Relaxed structures from a DFT study of B on Ga's site at the perfect basal screw dislocation in GaN (P63mc)

They can include metastable forms and reference structures, such as a clean host or a free molecule. Learned potentials proposed many of the starting structures, and made any amorphous part.

The defect in the dipole's cell (BGa287N288), relaxed in r2SCAN:
576
Lattice="16.6421 -15.5336 1.5917 16.5744 15.5336 -1.592 0 0 12.7345" pbc="T T T"
N 23.268 7.448 -0.685
Ga 10.373 8.051 -0.635
N 12.215 7.434 -0.478
Ga 21.432 8.097 -0.516
N 21.435 10.05 -0.495
Ga 12.224 10.638 -0.492
N 21.418 4.91 -0.417
Ga 12.224 5.486 -0.419
N 17.739 7.46 -0.41
Ga 15.899 8.088 -0.402
N 15.901 10.038 -0.406
Ga 17.738 10.683 -0.398
Ga 21.367 2.982 -0.27
N 15.908 4.861 -0.318
Ga 17.741 5.512 -0.327
N 17.733 12.632 -0.323
Ga 15.895 13.265 -0.299
N 12.206 2.257 -0.187
N 17.731 2.275 -0.142
Ga 15.896 2.912 -0.149
N 15.938 -0.319 0.137
Ga 17.764 0.33 0.116
N 21.401 -0.317 0.16
Ga 12.243 0.313 0.18
N 3.852 2.275 0.211
Ga 29.711 2.9 0.228
N 17.778 -2.901 0.328
Ga 15.936 -2.27 0.301
N 12.249 -2.92 0.391
Ga 21.48 -2.276 0.426
N 10.432 -0.326 0.378
N 25.999 2.199 0.401
Ga 10.415 -2.27 0.535
Ga 7.606 2.898 0.562
N 7.611 4.847 0.613
N 10.405 -5.499 0.66
Ga 23.319 -4.847 0.675
N 23.322 -2.872 0.681
Ga 26.053 5.468 0.657
N 27.028 -5.538 0.923
Ga 6.701 -4.844 0.941
Ga 24.205 8.089 0.885
N 6.688 -2.889 0.967
Ga 24.228 2.871 1.04
N 24.213 4.834 0.976
Ga 9.444 5.476 0.965
N 9.434 7.428 0.95
Ga 27.043 -2.368 1.052
N 20.5 7.469 1.091
Ga 13.139 8.07 1.124
N 13.144 10.018 1.11
Ga 20.504 10.684 1.113
N 28.877 -2.948 1.196
Ga 4.851 -2.268 1.176
N 9.391 2.244 1.242
N 13.151 4.849 1.196
Ga 20.5 5.524 1.19
N 14.98 7.446 1.19
Ga 18.661 8.099 1.176
N 18.663 10.048 1.185
Ga 14.98 10.667 1.19
Ga 6.641 0.349 1.321
N 18.667 4.872 1.268
Ga 14.985 5.496 1.262
N 14.981 12.614 1.277
Ga 18.655 13.27 1.278
N 27.024 -0.408 1.388
N 4.832 -0.317 1.392
N 20.49 2.281 1.367
Ga 13.139 2.904 1.396
Ga 18.659 2.922 1.428
N 32.529 -0.319 1.456
Ga 1.14 0.329 1.482
Ga 28.835 0.301 1.462
N 14.974 2.266 1.457
N 14.979 -13.266 1.737
N 18.722 -0.31 1.727
Ga 15.007 0.318 1.71
Ga 18.67 -12.612 1.757
N 13.183 -0.326 1.787
Ga 20.554 0.349 1.756
N 28.781 2.239 1.812
Ga 4.789 2.924 1.843
N 18.694 -10.661 1.918
Ga 15.003 -10.037 1.932
N 15.015 -2.911 1.908
Ga 18.709 -2.263 1.91
N 13.17 -10.685 2.006
Ga 20.531 -10.023 2.002
N 15.007 -8.084 1.999
Ga 18.697 -7.439 2.013
N 18.707 -5.486 2.002
Ga 15.011 -4.862 1.997
N 20.548 -2.894 2.018
Ga 13.175 -2.276 1.956
Ga 9.445 0.315 1.96
N 6.585 2.241 2.027
N 20.536 -8.073 2.098
Ga 13.164 -7.456 2.072
N 13.174 -5.503 2.08
Ga 20.547 -4.852 2.079
Ga 26.921 2.81 2.088
N 9.462 -8.101 2.245
N 9.464 -2.906 2.168
N 26.987 4.822 2.2
Ga 6.661 5.48 2.197
Ga 24.233 -7.472 2.304
N 24.244 -5.522 2.277
Ga 9.474 -4.857 2.264
Ga 24.333 -2.309 2.294
N 24.78 -0.434 2.373
N 7.635 -5.489 2.509
Ga 26.099 -4.949 2.516
Ga 7.64 -2.256 2.548
N 23.267 7.454 2.493
N 26.119 -3.04 2.59
N 10.39 4.841 2.598
Ga 23.273 5.501 2.576
Ga 10.373 8.052 2.564
B 26.204 -0.269 2.663
N 23.251 2.2 2.713
N 12.215 7.432 2.709
Ga 21.433 8.101 2.667
N 21.434 10.052 2.689
Ga 12.215 10.65 2.695
N 3.919 -2.898 2.767
Ga 29.79 -2.288 2.82
N 7.686 -0.312 2.759
Ga 10.378 2.898 2.832
N 21.436 4.867 2.767
Ga 12.224 5.485 2.766
N 17.74 7.456 2.773
Ga 15.9 8.087 2.783
N 15.901 10.037 2.782
Ga 17.738 10.681 2.786
Ga 21.452 2.91 2.917
N 15.909 4.86 2.866
Ga 17.743 5.507 2.855
N 17.733 12.631 2.862
Ga 15.894 13.265 2.886
N 2.071 -0.314 3.049
N 29.806 -0.345 2.995
Ga 3.895 0.34 3.034
N 12.206 2.257 2.997
N 17.735 2.272 3.036
Ga 15.901 2.911 3.032
Ga 31.611 0.323 3.072
N 17.747 -13.259 3.326
Ga 15.913 -12.62 3.34
N 15.947 -0.319 3.316
N 21.591 -0.311 3.348
Ga 17.778 0.327 3.289
Ga 12.244 0.312 3.363
N 3.854 2.275 3.395
Ga 29.725 2.91 3.402
N 15.933 -10.67 3.508
Ga 17.769 -10.026 3.515
N 17.782 -2.901 3.507
Ga 15.941 -2.27 3.482
Ga 23.479 0.334 3.479
N 21.46 -10.659 3.595
Ga 12.23 -10.051 3.621
N 17.773 -8.075 3.597
Ga 15.932 -7.445 3.589
N 15.941 -5.493 3.59
Ga 17.779 -4.853 3.585
N 12.249 -2.92 3.574
Ga 21.511 -2.262 3.598
N 10.432 -0.326 3.561
N 12.237 -8.091 3.671
Ga 21.467 -7.446 3.706
N 21.478 -5.493 3.684
Ga 12.244 -4.868 3.676
Ga 10.415 -2.271 3.718
N 25.998 2.411 3.725
Ga 7.606 2.898 3.747
Ga 10.396 -7.458 3.824
N 10.405 -5.501 3.841
N 23.329 -2.918 3.841
N 7.611 4.846 3.798
Ga 26.047 5.469 3.829
N 23.303 -8.1 3.879
Ga 23.322 -4.867 3.852
N 27.026 -5.539 4.134
Ga 6.702 -4.846 4.124
N 6.689 -2.89 4.15
N 26.941 -0.338 4.058
N 9.432 7.426 4.14
Ga 24.204 8.086 4.068
Ga 27.022 -2.321 4.189
Ga 24.24 2.938 4.207
N 24.188 4.894 4.169
Ga 9.443 5.476 4.151
N 20.502 7.462 4.27
Ga 13.137 8.078 4.308
N 13.14 10.027 4.294
Ga 20.502 10.686 4.296
N 28.856 -2.934 4.379
Ga 4.852 -2.268 4.36
N 9.391 2.243 4.426
N 13.15 4.851 4.382
Ga 14.984 5.498 4.444
Ga 20.507 5.511 4.359
N 14.977 7.448 4.374
Ga 18.663 8.096 4.357
N 18.663 10.047 4.369
Ga 14.974 10.674 4.373
Ga 6.641 0.349 4.506
Ga 28.781 0.318 4.525
N 20.493 2.269 4.541
N 18.67 4.869 4.45
N 14.967 12.624 4.458
Ga 18.654 13.271 4.462
N 4.833 -0.317 4.577
N 32.533 -0.321 4.644
N 14.974 2.266 4.636
Ga 13.139 2.905 4.579
Ga 18.666 2.917 4.601
Ga 1.142 0.33 4.669
N 14.991 -13.263 4.918
Ga 18.672 -12.612 4.94
N 18.737 -0.313 4.892
Ga 15.009 0.318 4.887
Ga 20.583 0.333 4.884
N 13.184 -0.326 4.968
N 28.793 2.253 4.982
Ga 4.789 2.925 5.027
N 18.695 -10.661 5.101
Ga 15.008 -10.033 5.113
N 15.017 -2.909 5.089
Ga 13.176 -2.276 5.138
Ga 18.717 -2.264 5.085
Ga 9.445 0.315 5.143
N 13.174 -10.675 5.19
Ga 20.532 -10.023 5.186
N 15.01 -8.081 5.182
Ga 13.169 -7.444 5.248
Ga 18.697 -7.438 5.196
N 18.708 -5.486 5.184
Ga 15.014 -4.859 5.179
N 20.556 -2.896 5.188
N 6.586 2.241 5.212
Ga 26.991 2.998 5.205
N 20.536 -8.074 5.283
N 13.177 -5.495 5.261
Ga 20.55 -4.851 5.256
N 24.299 -0.317 5.272
N 9.462 -8.092 5.428
Ga 9.473 -4.857 5.445
N 9.464 -2.905 5.35
Ga 24.267 -2.255 5.441
N 27.006 4.932 5.417
Ga 6.662 5.486 5.38
Ga 24.241 -7.46 5.491
N 24.253 -5.505 5.465
N 7.634 -5.489 5.693
Ga 26.09 -4.867 5.697
Ga 7.641 -2.255 5.731
N 23.264 7.467 5.687
Ga 10.367 8.077 5.741
N 26.091 -2.907 5.77
Ga 26.034 0.376 5.839
N 10.389 4.842 5.782
Ga 23.262 5.516 5.765
Ga 21.428 8.102 5.848
N 7.687 -0.312 5.943
N 23.195 2.256 5.927
Ga 12.22 5.493 5.948
N 12.207 7.443 5.891
N 21.432 10.054 5.872
Ga 12.21 10.669 5.876
N 3.918 -2.896 5.951
Ga 29.77 -2.271 5.995
Ga 10.378 2.9 6.016
N 15.907 4.861 6.049
N 21.423 4.885 5.957
Ga 17.742 5.508 6.034
N 17.738 7.458 5.955
Ga 15.898 8.091 5.965
N 15.898 10.041 5.963
Ga 17.736 10.683 5.968
N 17.726 12.634 6.044
N 29.733 -0.322 6.126
Ga 21.407 2.935 6.104
Ga 15.886 13.268 6.066
N 2.07 -0.313 6.236
Ga 3.894 0.341 6.219
Ga 31.574 0.32 6.235
N 12.206 2.257 6.179
N 17.733 2.272 6.212
Ga 15.899 2.911 6.211
N 17.751 -13.258 6.51
Ga 15.918 -12.618 6.522
N 15.946 -0.318 6.492
Ga 12.243 0.312 6.544
Ga 17.778 0.326 6.453
N 21.461 -0.317 6.564
N 3.854 2.276 6.579
Ga 29.737 2.91 6.573
N 15.936 -10.668 6.692
Ga 17.771 -10.025 6.698
N 17.784 -2.901 6.684
Ga 15.942 -2.269 6.662
N 10.432 -0.326 6.743
Ga 23.258 0.376 6.659
N 21.461 -10.657 6.78
Ga 12.26 -10.007 6.807
N 17.773 -8.074 6.78
Ga 15.932 -7.443 6.773
N 15.94 -5.491 6.773
Ga 17.779 -4.853 6.765
N 12.25 -2.918 6.757
Ga 21.479 -2.269 6.787
N 25.999 2.278 6.764
N 12.249 -8.062 6.853
Ga 21.467 -7.443 6.888
N 21.477 -5.489 6.867
Ga 12.246 -4.866 6.859
Ga 10.416 -2.27 6.9
Ga 7.607 2.9 6.931
Ga 10.398 -7.45 7.001
N 10.406 -5.494 7.025
Ga 23.317 -4.853 7.031
N 23.313 -2.899 7.015
N 7.612 4.85 6.981
Ga 26.049 5.528 7.025
N 23.304 -8.093 7.061
N 27.014 -5.503 7.306
Ga 6.699 -4.842 7.305
N 6.688 -2.887 7.333
N 24.214 4.884 7.347
Ga 9.443 5.484 7.331
N 9.432 7.437 7.317
Ga 24.198 8.106 7.255
Ga 27.02 -2.249 7.402
Ga 24.23 2.939 7.363
Ga 4.851 -2.267 7.543
N 27.013 -0.301 7.492
Ga 20.494 5.524 7.544
N 20.497 7.471 7.455
Ga 13.135 8.083 7.488
Ga 18.659 8.101 7.54
N 13.137 10.032 7.473
Ga 20.501 10.688 7.479
N 28.849 -2.917 7.564
N 9.391 2.244 7.609
N 13.148 4.854 7.562
N 18.66 4.876 7.635
Ga 14.982 5.5 7.625
N 14.975 7.451 7.556
N 18.661 10.05 7.551
Ga 14.973 10.676 7.556
N 14.966 12.626 7.644
Ga 18.651 13.272 7.644
Ga 6.64 0.35 7.689
N 20.462 2.282 7.736
N 4.832 -0.316 7.761
N 32.508 -0.316 7.817
Ga 1.127 0.329 7.848
Ga 28.823 0.326 7.753
N 14.971 2.267 7.817
Ga 13.137 2.907 7.76
Ga 18.64 2.927 7.786
N 14.994 -13.267 8.098
Ga 18.672 -12.611 8.125
N 13.181 -0.325 8.149
N 18.683 -0.317 8.086
Ga 15.005 0.318 8.065
Ga 20.494 0.348 8.08
N 28.804 2.266 8.158
Ga 4.788 2.926 8.211
N 18.695 -10.66 8.285
Ga 15.014 -10.031 8.298
N 15.017 -2.908 8.27
Ga 13.176 -2.275 8.32
Ga 18.7 -2.268 8.272
Ga 9.445 0.315 8.326
Ga 26.981 2.921 8.339
N 13.182 -10.674 8.369
Ga 20.532 -10.021 8.37
N 15.011 -8.079 8.367
Ga 13.172 -7.439 8.439
Ga 18.696 -7.439 8.379
N 13.177 -5.491 8.448
N 18.704 -5.487 8.368
Ga 15.015 -4.858 8.362
Ga 20.544 -4.854 8.441
N 20.541 -2.899 8.38
N 24.306 -0.317 8.397
N 6.585 2.242 8.395
N 20.536 -8.072 8.466
N 9.465 -2.902 8.534
N 9.46 -8.059 8.619
N 24.248 -5.492 8.647
Ga 9.474 -4.853 8.629
Ga 24.256 -2.258 8.617
N 26.992 4.865 8.57
Ga 6.661 5.487 8.562
Ga 24.238 -7.45 8.673
N 7.632 -5.476 8.879
Ga 26.087 -4.852 8.882
Ga 7.64 -2.255 8.914
Ga 23.266 5.514 8.944
N 23.264 7.464 8.867
Ga 10.366 8.075 8.92
N 26.082 -2.895 8.967
N 10.389 4.843 8.962
Ga 21.428 8.106 9.032
N 3.916 -2.894 9.134
N 7.687 -0.311 9.126
N 23.186 2.269 9.088
N 21.423 4.894 9.137
Ga 12.22 5.492 9.13
N 12.207 7.443 9.073
N 17.737 7.462 9.139
Ga 15.897 8.092 9.147
N 15.899 10.041 9.145
N 21.433 10.056 9.055
Ga 12.211 10.664 9.06
Ga 29.769 -2.27 9.183
Ga 26.052 0.33 9.175
Ga 10.378 2.9 9.199
N 15.903 4.863 9.231
Ga 17.735 5.514 9.218
Ga 17.736 10.685 9.151
N 17.729 12.635 9.228
N 29.751 -0.321 9.347
Ga 21.389 2.95 9.282
Ga 15.889 13.268 9.25
N 2.06 -0.312 9.415
Ga 3.889 0.341 9.401
Ga 31.582 0.323 9.432
N 12.207 2.257 9.363
N 17.719 2.275 9.401
Ga 15.887 2.915 9.396
Ga 17.74 0.329 9.643
N 17.747 -13.259 9.693
Ga 15.914 -12.62 9.707
N 15.922 -0.321 9.679
N 21.43 -0.311 9.739
Ga 12.245 0.312 9.728
Ga 23.21 0.393 9.72
Ga 15.933 -2.271 9.848
N 3.851 2.276 9.762
Ga 29.73 2.911 9.763
N 15.935 -10.67 9.877
Ga 17.77 -10.026 9.884
N 12.251 -2.916 9.941
N 17.775 -2.905 9.872
N 10.433 -0.325 9.927
N 25.996 2.251 9.924
N 21.461 -10.657 9.964
Ga 12.251 -10.031 9.983
N 12.241 -8.079 10.035
N 17.773 -8.074 9.965
Ga 15.932 -7.444 9.959
N 15.938 -5.492 9.958
Ga 12.248 -4.862 10.046
Ga 17.776 -4.856 9.951
Ga 21.469 -2.271 9.973
Ga 21.466 -7.442 10.072
N 21.474 -5.487 10.052
Ga 10.416 -2.269 10.085
Ga 7.606 2.898 10.113
N 23.303 -8.091 10.243
Ga 10.401 -7.438 10.193
N 10.407 -5.488 10.211
Ga 23.313 -4.849 10.216
N 23.307 -2.888 10.205
N 7.61 4.847 10.163
Ga 26.055 5.499 10.199
Ga 24.202 8.093 10.439
N 27.014 -5.506 10.484
Ga 6.699 -4.839 10.492
N 6.688 -2.885 10.518
Ga 24.229 2.941 10.53
N 24.216 4.877 10.521
Ga 9.441 5.479 10.512
N 9.429 7.431 10.496
Ga 27.021 -2.264 10.61
N 20.497 7.477 10.638
Ga 4.85 -2.267 10.726
N 13.149 4.852 10.745
Ga 20.492 5.534 10.726
N 14.979 7.448 10.74
Ga 13.138 8.076 10.67
Ga 18.657 8.103 10.725
N 13.144 10.023 10.652
N 18.661 10.051 10.735
Ga 14.978 10.673 10.739
Ga 20.503 10.685 10.665
N 28.851 -2.922 10.752
N 27.01 -0.323 10.811
N 9.391 2.244 10.792
N 18.659 4.88 10.816
Ga 14.983 5.498 10.812
N 14.974 12.623 10.827
Ga 18.654 13.27 10.828
N 4.83 -0.316 10.942
Ga 6.639 0.349 10.871
N 20.456 2.289 10.917
Ga 13.137 2.905 10.946
N 32.511 -0.316 11.01
Ga 1.129 0.33 11.035
Ga 28.824 0.318 10.972
N 14.972 2.267 11.008
Ga 18.629 2.933 10.97
Ga 20.445 0.356 11.248
N 14.989 -13.264 11.284
Ga 18.668 -12.613 11.309
N 13.181 -0.325 11.338
N 18.658 -0.321 11.265
Ga 15.004 0.319 11.26
N 28.798 2.258 11.346
Ga 4.787 2.924 11.393
N 18.694 -10.661 11.47
Ga 15.009 -10.034 11.483
Ga 15.012 -4.861 11.549
N 15.015 -2.91 11.459
Ga 13.175 -2.274 11.507
Ga 18.694 -2.272 11.458
Ga 9.445 0.316 11.51
Ga 26.967 2.885 11.542
N 13.174 -10.675 11.553
Ga 20.531 -10.021 11.554
N 15.009 -8.082 11.551
Ga 13.167 -7.451 11.623
Ga 18.695 -7.439 11.565
N 13.175 -5.5 11.632
N 18.703 -5.486 11.554
Ga 20.543 -4.855 11.627
N 20.54 -2.898 11.568
N 24.322 -0.328 11.607
N 6.585 2.241 11.577
N 20.535 -8.07 11.65
N 9.464 -2.903 11.719
N 26.983 4.835 11.75
Ga 6.66 5.481 11.744
N 9.465 -8.083 11.797
N 24.242 -5.494 11.832
Ga 9.473 -4.853 11.816
Ga 24.253 -2.264 11.819
Ga 24.235 -7.454 11.857
N 7.633 -5.485 12.061
Ga 26.085 -4.88 12.066
Ga 7.64 -2.254 12.099
N 10.389 4.843 12.146
Ga 23.276 5.494 12.136
N 26.077 -2.926 12.157
N 23.183 2.339 12.236
N 3.918 -2.897 12.318
N 7.686 -0.31 12.31
Ga 29.78 -2.277 12.367
Ga 10.377 2.9 12.382
Ga 26.022 0.291 12.493
N 2.068 -0.313 12.597
N 29.745 -0.329 12.56
Ga 3.893 0.34 12.584
Ga 31.581 0.321 12.627
Ga 23.062 0.491 12.651
N 17.743 -13.258 12.879
Ga 15.908 -12.622 12.894
N 15.932 -10.671 13.061
N 21.459 -10.66 13.146
Ga 17.767 -10.027 13.068
N 17.772 -8.075 13.149
Ga 15.93 -7.445 13.143
N 15.939 -5.493 13.142
Ga 17.777 -4.854 13.138
Ga 12.242 -10.047 13.172
N 12.237 -8.092 13.221
N 21.479 -5.483 13.236
Ga 12.246 -4.869 13.229
Ga 21.468 -7.441 13.257
N 23.301 -8.1 13.423
Ga 10.397 -7.454 13.378
